Relaxed structures: P42/mnm GeO2(110) on P63/mmc AgAlO2(10-10)

2 cells of GeO2(110) on 1 of AgAlO2(10-10), with [001] along [1-210]; the film is strained by −0.2% and −1.8% in the plane and +0.3% along its normal. The learned potential PET-MAD placed the film on the substrate, for up to three pairs of terminations. DFT then relaxed up to 6 Å on each side of the interface, with the rest of the substrate held and the rest of the film rigid, and the same atoms of each slab alone.

The strained slab of P42/mnm GeO2(110) alone (24 Ge and 48 O atoms), relaxed in r2SCAN+rVV10:
72
Lattice="2.8692 0 0 0 12.2236 0 0 0 32" pbc="T T F"
O 0.148 3.075 6.934
O 0.148 9.187 6.934
Ge 1.582 3.075 7.999
Ge 1.582 9.187 8
O 1.583 1.159 8.059
O 1.582 4.99 8.061
O 1.582 7.271 8.059
O 1.583 11.102 8.06
Ge 0.148 0.019 8.345
Ge 0.148 6.131 8.345
O 0.148 3.075 9.388
O 0.148 9.186 9.389
O 0.147 0.018 10.135
O 0.147 6.129 10.135
O 1.582 1.87 11.322
Ge 0.148 3.073 11.25
O 1.582 4.277 11.326
O 1.583 7.982 11.323
Ge 0.148 9.185 11.25
O 1.583 10.389 11.325
Ge 1.582 0.018 11.376
Ge 1.582 6.13 11.376
O 0.148 0.019 12.537
O 0.148 6.131 12.537
O 0.148 3.071 13.224
O 0.148 9.183 13.224
Ge 0.148 0.018 14.441
O 1.583 1.205 14.444
Ge 1.582 3.073 14.441
O 1.583 4.942 14.44
Ge 0.148 6.129 14.441
O 1.583 7.317 14.444
Ge 1.582 9.185 14.441
O 1.583 11.054 14.44
O 0.148 3.075 15.657
O 0.148 9.187 15.657
O 0.148 0.015 16.345
O 0.148 6.127 16.345
Ge 1.582 0.018 17.561
O 1.583 1.886 17.56
Ge 0.148 3.073 17.561
O 1.583 4.261 17.565
Ge 1.582 6.129 17.561
O 1.583 7.998 17.56
Ge 0.148 9.185 17.561
O 1.583 10.373 17.565
O 0.148 0.019 18.777
O 0.148 6.131 18.777
O 0.148 3.071 19.465
O 0.148 9.183 19.465
Ge 1.582 3.072 20.621
Ge 1.582 9.184 20.621
Ge 0.148 0.017 20.739
O 1.582 1.22 20.682
O 1.583 4.925 20.677
Ge 0.148 6.128 20.739
O 1.582 7.332 20.682
O 1.583 11.037 20.677
O 0.147 3.075 21.866
O 0.147 9.187 21.866
O 0.148 0.014 22.611
O 0.148 6.125 22.611
Ge 0.147 3.072 23.656
Ge 0.147 9.184 23.656
Ge 1.58 0.015 23.986
O 1.582 1.935 23.954
O 1.581 4.206 23.964
Ge 1.58 6.127 23.986
O 1.582 8.047 23.954
O 1.581 10.318 23.964
O 0.146 0.019 25.061
O 0.146 6.131 25.061
